Relaxed structures from a DFT study of interstitial H in amorphous Ga2O3

They can include metastable forms and reference structures, such as a clean host or a free molecule. Learned potentials proposed many of the starting structures, and made any amorphous part.

A periodic cell (Ga72HO108, charge +1), relaxed in HSE06:
181
Lattice="12.8193 0 0 0 12.8193 0 0 0 12.8193" pbc="T T T"
O 3.863 7.925 0.076
Ga 8.292 9.409 0.095
O 12.09 9.688 0.093
O 10.618 2.302 0.314
O 2.765 12.634 0.296
Ga 11.478 3.911 0.398
Ga 6.494 1.799 0.619
O 8.084 3.829 0.552
O 1.779 9.804 0.604
O 5.742 0.117 0.668
O 8.15 11.167 0.695
Ga 1.619 1.173 0.757
Ga 1.867 4.663 0.949
Ga 4.727 6.448 0.908
O 10.509 12.238 0.872
O 0.513 7.345 0.995
Ga 3.165 10.997 1.077
O 6.494 5.573 1.307
O 8.542 8.17 1.336
Ga 11.52 6.847 1.361
O 0.105 0.358 1.48
O 2.034 2.829 1.501
Ga 11.193 1.103 1.597
O 11.023 5.129 1.736
O 3.576 5.405 1.841
Ga 0.238 9.146 1.788
Ga 7.315 7.103 2.004
O 5.6 7.812 2.076
O 4.823 10.742 2.066
Ga 9.098 11.999 2.151
O 6.562 2.344 2.347
Ga 7.307 4.037 2.291
O 12.044 2.826 2.471
O 11.484 8.224 2.538
Ga 5.584 12.415 2.545
O 1.063 5.037 2.647
O 12.438 10.566 2.844
O 9.859 0.792 2.948
O 4.35 1.005 2.891
O 2.382 11.359 2.897
Ga 0.528 12.171 3.04
Ga 1.04 3.007 3.076
O 1.568 8.428 3.076
Ga 5.364 9.326 3.096
O 7.353 12.24 3.057
O 8.873 4.03 3.308
Ga 10.816 3.966 3.354
O 1.632 0.996 3.486
O 9.471 10.754 3.496
Ga 5.114 2.552 3.61
O 5.819 4.393 3.635
Ga 4.101 5.139 3.616
Ga 1.47 6.627 3.551
O 7.847 6.682 3.728
Ga 10.932 9.571 3.719
Ga 3.196 0.022 4.068
O 6.963 9.473 4.051
Ga 2.346 9.748 4.063
O 3.473 3.468 4.188
O 4.082 9.074 4.37
O 3.043 6.328 4.532
Ga 7.857 11.076 4.455
O 12.426 0.032 4.571
Ga 8.75 5.322 4.604
O 4.863 12.054 4.555
Ga 9.748 1.249 4.745
O 10.614 5.417 4.671
Ga 8.095 8.183 4.785
O 9.903 8.293 4.844
O 10.922 2.717 4.884
O 0.951 3.09 4.944
O 0.483 6.791 5.175
Ga 0.856 1.19 5.315
O 5.766 2.049 5.292
O 1.659 10.849 5.264
O 11.606 10.031 5.448
Ga 5.837 0.265 5.719
O 2.552 0.602 5.832
O 8.426 2.099 5.755
Ga 2.538 3.587 5.784
Ga 11.694 6.277 5.884
Ga 11.737 11.801 5.905
O 7.43 12.204 5.861
O 10.077 12.631 5.95
O 7.733 4.953 6.039
Ga 6.784 3.324 6.179
Ga 4.264 8.661 6.17
O 8.586 9.991 6.308
Ga 1.921 6.782 6.419
O 7.342 7.661 6.409
Ga 11.66 3.148 6.494
O 2.474 8.545 6.493
Ga 10.362 9.185 6.54
O 5.378 4.543 6.837
O 12.396 4.786 6.838
O 5.483 9.866 6.81
O 0.028 1.792 6.935
O 2.459 5.058 6.924
Ga 6.46 6.098 6.999
Ga 1.554 10.551 7.019
O 10.856 7.41 7.157
Ga 8.796 11.749 7.233
O 3.212 2.709 7.302
O 4.865 7.254 7.268
O 0.139 11.882 7.294
O 4.985 0.228 7.418
Ga 7.186 9.286 7.389
Ga 3.202 0.841 7.548
Ga 8.887 2.046 7.534
O 7.326 2.895 7.943
O 10.401 3.028 7.877
O 10.452 10.541 7.939
O 3.114 11.189 7.902
Ga 5.185 11.3 7.944
Ga 3.995 4.246 8.054
O 0.888 6.87 8.107
O 7.179 11.101 8.314
O 8.945 0.415 8.363
Ga 0.428 5.131 8.494
O 0.668 9.82 8.525
Ga 0.213 1.158 8.64
O 6.809 5.795 8.837
Ga 10.797 6.906 8.938
Ga 12.026 11.037 8.859
O 2.013 0.799 9.042
Ga 4.297 7.376 9.022
O 7.441 8.754 9.154
O 11.717 0.071 9.267
Ga 6.773 3.958 9.301
O 11.527 5.245 9.292
O 3.773 5.652 9.324
Ga 0.907 8.208 9.37
O 2.911 8.515 9.356
O 5.017 3.329 9.476
Ga 3.094 10.322 9.539
O 12.555 2.655 9.719
Ga 10.895 3.539 9.698
O 4.962 10.535 9.652
Ga 10.059 0.524 9.824
O 1.436 4.57 9.877
O 9.287 6.785 9.914
O 11.818 8.085 9.902
Ga 7.36 7.132 10.053
Ga 6.867 10.346 10.053
O 9.764 2.228 10.368
O 5.381 7.657 10.488
O 2.048 11.238 10.74
O 7.668 3.853 10.849
O 12.116 10.839 10.794
Ga 2.361 0.235 10.909
O 4.194 0.669 10.909
Ga 2.978 5.098 10.868
O 6.735 11.971 11.014
Ga 4.511 2.516 11.055
Ga 0.988 3.128 11.062
O 9.612 12.161 11.099
O 1.173 8.472 11.22
H 5.178 6.354 11.348
O 2.931 3.347 11.461
O 10.335 4.369 11.649
Ga 9.481 6 11.595
Ga 11.259 8.557 11.595
O 1.169 1.359 11.736
O 7.672 6.388 11.787
O 6.839 9.353 11.758
O 9.742 9.616 11.786
Ga 0.809 10.231 11.788
Ga 5.027 8.947 11.87
Ga 5.117 12.189 11.918
Ga 9.052 2.822 12.046
O 5.016 5.58 11.956
Ga 8.118 12.385 12.131
Ga 10.823 11.166 12.193
Ga 6.77 4.696 12.294
O 4.274 10.59 12.262
O 5.597 3.01 12.426
O 2.276 5.878 12.366
O 10.767 7.013 12.484
O 8.042 1.306 12.58
O 0.358 4.029 12.593
Ga 1.97 7.701 12.7

A periodic cell (Ga72HO108, charge -1), relaxed in r2SCAN:
181
Lattice="12.8193 0 0 0 12.8193 0 0 0 12.8193" pbc="T T T"
O 11.812 9.804 0.031
O 3.81 7.974 0.08
Ga 8.3 9.332 0.169
Ga 11.496 4.014 0.321
O 2.645 12.635 0.283
O 10.623 2.404 0.367
O 5.791 0.003 0.517
O 8.101 3.833 0.548
O 1.651 9.83 0.501
Ga 6.499 1.707 0.577
Ga 1.563 1.221 0.802
Ga 1.893 4.677 0.843
O 8.289 11.086 0.807
Ga 4.75 6.513 0.901
O 0.411 7.435 0.875
Ga 3.134 10.977 0.995
O 10.458 12.45 1.076
Ga 11.387 7.004 1.169
O 6.553 5.572 1.37
O 8.651 8.122 1.426
O 0.04 0.513 1.585
O 1.994 2.87 1.555
O 10.977 5.252 1.627
Ga 0.192 9.192 1.717
Ga 11.137 1.289 1.774
O 3.577 5.434 1.815
O 4.853 10.701 2.022
Ga 7.361 7.084 2.068
O 5.644 7.823 2.059
O 6.57 2.265 2.322
Ga 7.273 3.992 2.269
Ga 9.079 12.068 2.291
Ga 5.615 12.362 2.373
O 11.997 2.959 2.546
O 11.454 8.264 2.496
O 1.044 5.09 2.569
O 12.396 10.612 2.786
O 2.408 11.24 2.782
O 4.396 0.862 2.912
O 1.568 8.427 2.992
Ga 0.54 12.179 3.044
O 9.729 0.937 3.062
Ga 1.007 3.189 3.096
Ga 5.381 9.327 3.091
O 7.306 12.225 3.123
O 8.813 4.025 3.328
Ga 10.733 4.084 3.338
O 1.694 0.84 3.515
Ga 1.45 6.649 3.492
Ga 5.115 2.458 3.592
O 5.792 4.317 3.619
Ga 4.079 5.087 3.582
O 9.465 10.811 3.608
Ga 10.89 9.567 3.691
O 7.764 6.668 3.827
Ga 2.369 9.7 4.03
O 3.464 3.404 4.146
O 6.956 9.455 4.077
Ga 3.189 12.68 4.118
O 4.126 9.081 4.394
O 12.342 0.107 4.526
O 3.015 6.301 4.5
Ga 7.815 11.053 4.544
O 10.499 5.472 4.645
Ga 8.614 5.26 4.683
O 4.776 11.898 4.715
O 9.885 8.271 4.815
Ga 9.646 1.343 4.852
O 10.833 2.788 4.937
O 0.98 3.046 4.935
Ga 8.061 8.17 4.882
O 0.477 6.806 5.116
O 1.655 10.938 5.11
Ga 0.852 1.162 5.322
O 5.711 1.971 5.306
O 11.595 10.027 5.41
Ga 5.75 0.185 5.773
Ga 2.628 3.429 5.807
Ga 11.68 6.282 5.806
Ga 11.658 11.825 5.811
O 2.545 0.597 5.86
O 8.338 2.094 5.918
O 7.364 12.126 5.994
O 10.002 12.638 5.961
O 7.554 4.883 6.09
Ga 4.254 8.814 6.237
Ga 6.595 3.254 6.325
Ga 1.996 6.781 6.32
O 2.418 8.629 6.301
O 8.523 9.877 6.293
Ga 11.604 3.148 6.543
O 7.218 7.592 6.461
Ga 10.36 9.141 6.51
O 12.346 4.799 6.753
O 2.366 4.98 6.864
Ga 1.472 10.569 6.874
O 0.013 1.82 6.984
O 5.187 4.45 6.986
Ga 6.233 6.035 7.011
O 10.857 7.37 7.105
O 5.477 9.868 7.148
O 4.668 7.235 7.19
O 0.068 11.898 7.176
O 3.245 2.567 7.321
Ga 8.855 11.73 7.294
O 5.059 0.205 7.535
Ga 7.214 9.185 7.494
Ga 3.157 0.612 7.615
Ga 8.825 2.071 7.701
O 2.916 11.361 7.786
O 10.35 3.088 7.949
O 10.378 10.54 7.877
O 7.189 2.811 8.076
O 1.03 6.833 8.059
O 0.519 9.718 8.247
Ga 5.612 11.424 8.232
Ga 3.619 4.151 8.301
Ga 0.636 5.033 8.303
O 9.015 0.398 8.465
O 7.438 10.98 8.504
Ga 0.256 1.232 8.726
Ga 12.013 11.01 8.722
O 6.62 5.773 8.856
Ga 10.847 6.725 8.865
Ga 4.183 7.449 8.989
O 2.022 0.822 9.147
O 7.677 8.603 9.188
O 2.885 8.718 9.166
O 11.814 0.021 9.303
O 1.757 4.016 9.329
O 11.796 5.18 9.288
Ga 0.847 8.227 9.271
Ga 6.614 3.959 9.361
O 3.619 5.773 9.414
Ga 3.076 10.517 9.418
O 4.851 3.417 9.66
O 9.261 6.434 9.69
Ga 10.928 3.583 9.764
O 11.765 7.989 9.777
O 4.826 11.016 9.826
Ga 10.181 0.525 9.914
O 12.489 2.585 9.906
Ga 7.226 7.04 10.067
O 5.371 7.882 10.303
Ga 7.681 10.099 10.332
O 9.75 2.232 10.394
O 11.96 10.467 10.524
O 1.93 11.278 10.654
O 7.6 3.849 10.865
O 4.232 0.667 10.971
Ga 1.135 3.221 10.963
O 7.072 11.786 11.039
Ga 2.381 0.21 11.053
O 1.169 8.529 11.1
Ga 4.433 2.49 11.21
Ga 3.551 5.262 11.166
Ga 11.038 8.903 11.258
O 9.243 9.53 11.349
O 9.922 12.204 11.311
Ga 9.514 6.077 11.478
O 10.354 4.423 11.592
Ga 5.278 12.002 11.617
O 2.969 3.55 11.652
Ga 0.688 10.28 11.673
O 1.297 1.512 11.771
O 7.711 6.427 11.774
Ga 4.978 8.936 11.812
O 6.78 9.271 11.925
Ga 9.048 2.835 12.061
O 5.112 5.644 12.066
H 12.81 12.148 12.209
Ga 6.777 4.744 12.322
O 2.25 5.952 12.293
O 10.655 7.277 12.3
O 4.236 10.59 12.251
Ga 8.342 12.329 12.262
O 5.589 2.989 12.512
O 0.38 4.11 12.497
Ga 11.335 11.647 12.476
O 8.096 1.272 12.596
Ga 1.907 7.766 12.612

A periodic cell (Ga72HO108, charge -1), relaxed in HSE06:
181
Lattice="12.8193 0 0 0 12.8193 0 0 0 12.8193" pbc="T T T"
O 11.814 9.816 0.015
O 3.808 7.965 0.072
Ga 8.292 9.348 0.16
Ga 11.488 4.031 0.311
O 2.635 12.635 0.294
O 10.615 2.426 0.377
O 5.796 0.014 0.51
O 8.083 3.828 0.542
O 1.65 9.828 0.5
Ga 6.507 1.716 0.571
Ga 1.556 1.221 0.808
Ga 1.891 4.676 0.846
O 8.3 11.1 0.791
Ga 4.748 6.509 0.903
O 0.406 7.449 0.867
Ga 3.128 10.977 0.997
O 10.459 12.462 1.072
Ga 11.386 7.019 1.157
O 6.559 5.583 1.367
O 8.622 8.135 1.412
O 0.035 0.531 1.604
O 1.97 2.873 1.566
O 10.988 5.267 1.618
Ga 0.199 9.193 1.722
Ga 11.131 1.3 1.772
O 3.579 5.425 1.812
O 4.855 10.706 2.031
Ga 7.349 7.096 2.073
O 5.63 7.824 2.067
O 6.569 2.272 2.313
Ga 7.265 3.999 2.263
Ga 9.084 12.072 2.284
Ga 5.623 12.365 2.355
O 11.444 8.282 2.477
O 11.978 2.976 2.558
O 1.048 5.102 2.569
O 12.404 10.613 2.782
O 2.415 11.219 2.787
O 4.418 0.854 2.929
O 1.558 8.417 3.005
Ga 0.542 12.175 3.049
O 9.738 0.934 3.066
Ga 0.974 3.22 3.091
Ga 5.376 9.33 3.098
O 7.31 12.224 3.106
O 8.809 4.051 3.316
Ga 10.717 4.097 3.338
O 1.71 0.802 3.52
Ga 1.461 6.646 3.51
Ga 5.132 2.454 3.603
O 5.794 4.316 3.604
Ga 4.08 5.075 3.574
O 9.459 10.811 3.595
Ga 10.883 9.57 3.684
O 7.768 6.685 3.826
Ga 2.372 9.694 4.026
O 6.952 9.462 4.079
Ga 3.204 12.667 4.121
O 3.493 3.4 4.165
O 4.124 9.076 4.401
O 12.356 0.103 4.535
O 3.023 6.286 4.495
Ga 7.811 11.059 4.527
Ga 8.605 5.273 4.678
O 10.492 5.471 4.655
O 4.777 11.896 4.732
O 9.875 8.281 4.811
Ga 9.656 1.341 4.854
O 10.831 2.793 4.943
O 1.002 3.031 4.919
Ga 8.055 8.182 4.888
O 0.479 6.785 5.126
O 1.655 10.909 5.12
Ga 0.87 1.154 5.315
O 5.732 1.968 5.313
O 11.58 10.032 5.398
Ga 5.754 0.182 5.779
Ga 2.635 3.432 5.808
Ga 11.682 6.266 5.817
Ga 11.659 11.823 5.811
O 2.55 0.587 5.867
O 8.35 2.093 5.918
O 7.371 12.122 5.982
O 10.007 12.635 5.957
O 7.546 4.885 6.078
Ga 4.258 8.798 6.242
Ga 6.6 3.256 6.333
Ga 1.987 6.771 6.334
O 2.432 8.599 6.318
O 8.521 9.869 6.3
Ga 11.609 3.134 6.546
O 7.216 7.593 6.46
Ga 10.358 9.141 6.499
O 12.351 4.785 6.758
O 2.375 4.98 6.864
Ga 1.474 10.574 6.883
O 0.024 1.815 6.978
O 5.198 4.447 7.002
Ga 6.24 6.033 7.022
O 10.863 7.37 7.099
O 5.473 9.863 7.149
O 4.689 7.237 7.211
O 0.062 11.885 7.175
O 3.239 2.568 7.323
Ga 8.855 11.725 7.287
O 5.056 0.192 7.536
Ga 7.208 9.184 7.492
Ga 3.158 0.612 7.617
Ga 8.831 2.065 7.695
O 2.913 11.357 7.798
O 10.382 10.54 7.863
O 10.36 3.068 7.95
O 7.206 2.816 8.075
O 1.027 6.825 8.073
Ga 5.603 11.413 8.235
Ga 3.622 4.149 8.303
Ga 0.627 5.031 8.316
O 0.526 9.719 8.252
O 9.022 0.395 8.459
O 7.431 10.981 8.501
Ga 0.259 1.23 8.721
Ga 12.011 11.008 8.716
O 6.634 5.766 8.859
Ga 10.847 6.734 8.863
Ga 4.179 7.444 8.998
O 2.02 0.813 9.145
O 7.652 8.608 9.189
O 2.886 8.714 9.182
O 11.813 0.024 9.29
O 1.753 4.025 9.338
O 11.779 5.178 9.277
Ga 0.846 8.229 9.273
Ga 6.613 3.954 9.359
O 3.628 5.764 9.424
Ga 3.07 10.513 9.425
O 4.856 3.404 9.654
O 9.265 6.46 9.687
Ga 10.933 3.576 9.76
O 11.766 7.989 9.78
O 4.818 11.015 9.829
Ga 10.185 0.527 9.906
O 12.498 2.587 9.899
Ga 7.216 7.043 10.066
O 5.364 7.873 10.313
Ga 7.672 10.101 10.329
O 9.766 2.231 10.401
O 11.963 10.469 10.514
O 1.935 11.274 10.669
O 7.596 3.843 10.863
O 4.222 0.664 10.982
Ga 1.136 3.22 10.967
O 7.066 11.784 11.037
Ga 2.376 0.207 11.059
O 1.167 8.528 11.101
Ga 4.433 2.487 11.204
Ga 3.549 5.258 11.174
Ga 11.032 8.914 11.251
O 9.237 9.542 11.342
O 9.925 12.216 11.307
Ga 9.512 6.086 11.466
O 2.972 3.546 11.645
O 10.349 4.433 11.587
Ga 5.275 12.002 11.619
Ga 0.682 10.274 11.673
O 1.303 1.513 11.777
O 7.71 6.417 11.758
Ga 4.976 8.936 11.815
O 6.776 9.276 11.918
Ga 9.044 2.84 12.056
O 5.107 5.633 12.076
H 12.808 12.158 12.202
Ga 8.342 12.336 12.246
Ga 6.775 4.743 12.315
O 2.25 5.948 12.302
O 10.644 7.288 12.295
O 4.245 10.59 12.262
O 5.59 2.981 12.499
O 0.378 4.107 12.498
Ga 11.329 11.653 12.475
O 8.096 1.275 12.585
Ga 1.904 7.764 12.608

A periodic cell (Ga72HO108, charge -1), relaxed in r2SCAN:
181
Lattice="12.8193 0 0 0 12.8193 0 0 0 12.8193" pbc="T T T"
O 3.834 7.937 0.13
Ga 8.33 9.36 0.09
O 12.074 9.683 0.085
O 10.575 2.286 0.263
Ga 11.399 3.909 0.282
O 2.767 12.613 0.271
O 8.085 3.827 0.5
Ga 6.471 1.732 0.603
O 1.764 9.81 0.595
O 5.727 0.049 0.659
Ga 1.618 1.155 0.707
O 8.17 11.126 0.694
Ga 1.597 4.591 0.796
O 10.504 12.236 0.848
O 0.48 7.332 0.976
Ga 4.786 6.526 1.071
Ga 3.182 10.978 1.062
Ga 11.477 6.854 1.342
O 8.739 8.118 1.304
O 0.098 0.338 1.422
O 1.997 2.84 1.415
O 6.597 5.58 1.409
Ga 11.187 1.113 1.566
O 11.02 5.109 1.671
Ga 0.239 9.127 1.791
O 5.834 7.999 1.868
Ga 7.468 7.098 2
O 4.818 10.742 2.079
Ga 9.104 11.983 2.148
O 6.599 2.254 2.32
Ga 7.349 3.966 2.273
O 12.059 2.815 2.425
O 3.692 5.955 2.378
O 11.478 8.221 2.532
O 1.079 5.012 2.553
Ga 5.579 12.422 2.563
O 12.446 10.561 2.841
O 9.864 0.78 2.932
O 4.343 1.049 2.887
O 2.383 11.381 2.865
Ga 1.063 3.012 3.038
O 1.635 8.419 3.008
Ga 0.533 12.178 3.013
Ga 5.416 9.319 3.081
O 7.357 12.195 3.058
O 8.915 3.925 3.28
Ga 10.823 3.952 3.326
O 1.629 1.033 3.425
Ga 1.696 6.576 3.425
O 9.493 10.737 3.492
Ga 5.131 2.615 3.591
O 6.061 4.281 3.694
O 7.929 6.645 3.733
Ga 10.943 9.548 3.735
Ga 3.187 0.04 4.038
Ga 4.492 5.482 4.026
Ga 2.359 9.748 4.031
O 6.998 9.425 4.071
O 3.662 3.719 4.24
O 4.096 9.043 4.332
O 12.439 0.057 4.542
Ga 7.883 11.032 4.47
O 4.86 12.047 4.522
Ga 8.637 5.165 4.618
O 10.521 5.369 4.649
Ga 9.737 1.24 4.74
O 10.966 2.673 4.842
O 2.881 6.332 4.811
Ga 8.11 8.11 4.838
O 1.049 3.122 4.896
H 5.43 6.485 4.884
O 9.931 8.268 4.864
O 0.392 6.872 5.056
O 1.635 10.861 5.207
Ga 0.851 1.251 5.293
O 5.705 2.021 5.297
O 11.623 10.022 5.458
Ga 5.84 0.251 5.7
O 8.427 2.092 5.732
O 2.522 0.566 5.782
Ga 2.634 3.678 5.751
Ga 11.629 6.329 5.765
Ga 11.767 11.805 5.874
O 7.429 12.186 5.853
O 10.085 12.595 5.922
O 7.602 4.91 6.075
Ga 4.235 8.634 6.149
Ga 6.53 3.363 6.249
Ga 1.819 6.841 6.328
O 8.592 9.977 6.294
Ga 11.581 3.182 6.478
O 7.332 7.63 6.459
O 2.423 8.639 6.483
Ga 10.376 9.173 6.567
O 12.309 4.823 6.735
O 5.479 9.843 6.788
O 12.812 1.839 6.914
Ga 6.258 6.1 6.931
O 5.172 4.519 6.989
O 2.286 5.043 6.992
Ga 1.563 10.485 6.969
O 3.202 2.661 7.234
O 10.855 7.398 7.151
Ga 8.806 11.745 7.225
O 4.754 7.271 7.318
O 0.162 11.877 7.266
O 4.981 0.22 7.395
Ga 7.192 9.266 7.395
Ga 3.175 0.81 7.498
Ga 8.802 2.09 7.519
O 10.329 3.084 7.867
O 10.436 10.541 7.949
O 3.104 11.203 7.867
Ga 5.195 11.292 7.913
O 7.197 2.856 7.955
O 0.878 6.862 8.088
O 8.91 0.434 8.33
Ga 3.577 4.184 8.32
Ga 0.593 5.027 8.278
O 7.181 11.084 8.302
O 0.643 9.801 8.499
Ga 0.182 1.185 8.62
O 6.687 5.822 8.813
Ga 12.035 11.038 8.827
Ga 10.879 6.804 8.908
O 1.984 0.782 9.009
Ga 4.253 7.362 9.091
O 11.678 0.065 9.197
O 7.517 8.754 9.165
O 1.703 4.01 9.318
Ga 6.62 3.995 9.268
O 11.731 5.194 9.297
Ga 0.904 8.188 9.361
O 2.873 8.536 9.351
O 3.623 5.714 9.529
Ga 3.108 10.325 9.507
O 4.873 3.358 9.562
O 4.961 10.586 9.638
Ga 10.89 3.559 9.69
Ga 10.034 0.538 9.788
O 12.45 2.553 9.816
O 9.296 6.653 9.799
O 11.804 8.08 9.866
Ga 7.291 7.115 10.031
Ga 6.861 10.308 10.056
O 9.675 2.243 10.302
O 5.404 7.767 10.443
O 2.044 11.211 10.716
Ga 2.346 0.202 10.848
O 7.543 3.876 10.823
O 12.136 10.857 10.777
O 4.184 0.619 10.872
Ga 1.095 3.144 10.882
O 6.746 11.954 10.995
Ga 4.453 2.451 11.111
O 9.62 12.159 11.07
O 1.138 8.432 11.234
Ga 3.545 5.182 11.277
O 2.938 3.439 11.549
Ga 9.469 6.018 11.526
O 10.28 4.359 11.564
Ga 11.277 8.544 11.564
O 1.24 1.396 11.679
O 9.749 9.602 11.736
O 7.685 6.435 11.776
O 6.855 9.356 11.791
Ga 0.81 10.213 11.778
Ga 5.054 8.874 11.923
Ga 5.116 12.135 11.889
Ga 8.964 2.812 11.968
Ga 8.13 12.343 12.124
O 5.045 5.569 12.246
Ga 10.83 11.158 12.169
Ga 6.746 4.757 12.32
O 4.274 10.545 12.253
O 0.264 4.045 12.382
O 10.798 6.975 12.421
O 8.023 1.271 12.548
O 5.555 2.938 12.451
O 2.292 5.855 12.466
Ga 1.974 7.701 12.732

A periodic cell (Ga72HO108, charge -1), relaxed in HSE06:
181
Lattice="12.8193 0 0 0 12.8193 0 0 0 12.8193" pbc="T T T"
O 3.837 7.927 0.12
Ga 8.324 9.379 0.082
O 12.079 9.681 0.074
O 10.569 2.301 0.272
Ga 11.391 3.92 0.273
O 2.762 12.613 0.286
O 8.073 3.827 0.491
Ga 6.473 1.74 0.598
O 1.764 9.813 0.599
O 5.726 0.059 0.659
Ga 1.613 1.153 0.7
O 8.18 11.144 0.68
Ga 1.585 4.589 0.8
O 10.51 12.242 0.84
O 0.476 7.34 0.97
Ga 4.789 6.526 1.077
Ga 3.178 10.982 1.066
Ga 11.479 6.86 1.336
O 8.708 8.137 1.295
O 0.095 0.354 1.434
O 1.977 2.837 1.411
O 6.609 5.599 1.402
Ga 11.183 1.12 1.562
O 11.037 5.114 1.667
Ga 0.238 9.129 1.789
O 5.817 8.001 1.891
Ga 7.456 7.117 2.01
O 4.808 10.751 2.09
Ga 9.111 11.985 2.139
O 6.602 2.266 2.311
Ga 7.347 3.978 2.263
O 12.049 2.823 2.438
O 3.698 5.956 2.381
O 11.471 8.229 2.521
O 1.086 5.012 2.555
Ga 5.582 12.429 2.557
O 12.447 10.561 2.835
O 9.874 0.772 2.932
O 4.357 1.061 2.894
O 2.379 11.383 2.881
Ga 1.048 3.006 3.035
O 1.623 8.412 3.017
Ga 0.533 12.177 3.012
O 7.359 12.197 3.044
Ga 5.404 9.328 3.093
O 8.914 3.953 3.268
Ga 10.816 3.958 3.328
O 1.632 1.032 3.424
Ga 1.689 6.572 3.438
O 9.485 10.736 3.48
Ga 5.148 2.623 3.597
O 6.058 4.292 3.671
O 7.928 6.662 3.737
Ga 10.934 9.548 3.728
Ga 3.195 0.05 4.027
Ga 4.491 5.481 4.023
Ga 2.349 9.745 4.032
O 6.989 9.436 4.076
O 3.685 3.722 4.265
O 4.086 9.052 4.343
O 12.454 0.049 4.548
Ga 7.878 11.04 4.452
O 4.869 12.065 4.515
Ga 8.63 5.178 4.612
Ga 9.755 1.231 4.741
O 10.515 5.366 4.66
O 10.965 2.677 4.844
O 2.874 6.323 4.814
Ga 8.098 8.122 4.846
O 1.066 3.112 4.891
H 5.424 6.486 4.893
O 9.914 8.28 4.863
O 0.391 6.853 5.067
O 1.612 10.827 5.22
Ga 0.863 1.245 5.289
O 5.732 2.026 5.298
O 11.609 10.019 5.447
Ga 5.849 0.253 5.699
O 8.446 2.074 5.729
O 2.527 0.554 5.776
Ga 2.635 3.687 5.753
Ga 11.633 6.31 5.778
O 7.433 12.179 5.844
Ga 11.777 11.793 5.871
O 10.095 12.582 5.914
O 7.59 4.91 6.062
Ga 4.232 8.625 6.156
Ga 6.523 3.37 6.266
Ga 1.818 6.834 6.332
O 8.59 9.972 6.309
Ga 11.587 3.167 6.479
O 7.324 7.634 6.46
O 2.428 8.619 6.5
Ga 10.373 9.17 6.56
O 12.313 4.807 6.743
O 5.471 9.835 6.798
O 0 1.827 6.909
Ga 6.261 6.101 6.94
O 5.179 4.519 7.012
O 2.289 5.044 6.997
Ga 1.564 10.473 6.979
O 10.859 7.396 7.148
O 3.2 2.666 7.233
Ga 8.81 11.739 7.214
O 4.761 7.271 7.329
O 0.157 11.858 7.269
O 4.971 0.206 7.382
Ga 7.186 9.27 7.399
Ga 3.179 0.82 7.486
Ga 8.807 2.081 7.51
O 10.338 3.064 7.866
O 10.445 10.532 7.944
O 3.103 11.181 7.871
Ga 5.185 11.284 7.914
O 7.213 2.862 7.954
O 0.876 6.856 8.098
O 8.924 0.427 8.32
Ga 3.575 4.183 8.327
Ga 0.59 5.027 8.285
O 7.169 11.085 8.3
O 0.648 9.797 8.513
Ga 0.187 1.18 8.615
O 6.701 5.817 8.813
Ga 12.036 11.034 8.826
Ga 10.883 6.81 8.908
O 1.989 0.771 8.995
Ga 4.25 7.354 9.097
O 11.686 0.063 9.197
O 7.505 8.758 9.166
O 1.702 4.017 9.322
Ga 6.618 3.992 9.265
O 11.718 5.19 9.285
Ga 0.907 8.184 9.366
O 2.874 8.528 9.357
O 3.635 5.704 9.543
Ga 3.102 10.316 9.509
O 4.876 3.346 9.556
O 4.952 10.587 9.64
Ga 10.898 3.549 9.68
Ga 10.041 0.538 9.78
O 12.463 2.553 9.806
O 9.303 6.672 9.798
O 11.813 8.067 9.882
Ga 7.29 7.119 10.025
Ga 6.845 10.31 10.051
O 9.693 2.241 10.307
O 5.402 7.77 10.441
O 2.052 11.21 10.725
Ga 2.348 0.199 10.834
O 7.539 3.872 10.819
O 12.142 10.864 10.78
O 4.179 0.618 10.885
Ga 1.099 3.144 10.883
O 6.74 11.948 11
Ga 4.455 2.449 11.106
O 9.624 12.169 11.068
O 1.155 8.433 11.236
Ga 3.545 5.178 11.291
O 2.942 3.436 11.539
Ga 9.469 6.022 11.514
O 10.275 4.365 11.56
Ga 11.269 8.547 11.569
O 1.251 1.393 11.671
O 9.754 9.614 11.742
O 7.686 6.426 11.755
O 6.849 9.362 11.788
Ga 0.812 10.206 11.777
Ga 5.05 8.876 11.919
Ga 5.116 12.136 11.897
Ga 8.959 2.818 11.96
Ga 8.132 12.354 12.108
Ga 10.833 11.164 12.162
Ga 6.747 4.762 12.313
O 5.043 5.561 12.258
O 4.281 10.546 12.265
O 5.555 2.933 12.44
O 0.261 4.041 12.381
O 10.78 6.985 12.426
O 8.017 1.278 12.533
O 2.29 5.848 12.475
Ga 1.975 7.695 12.733
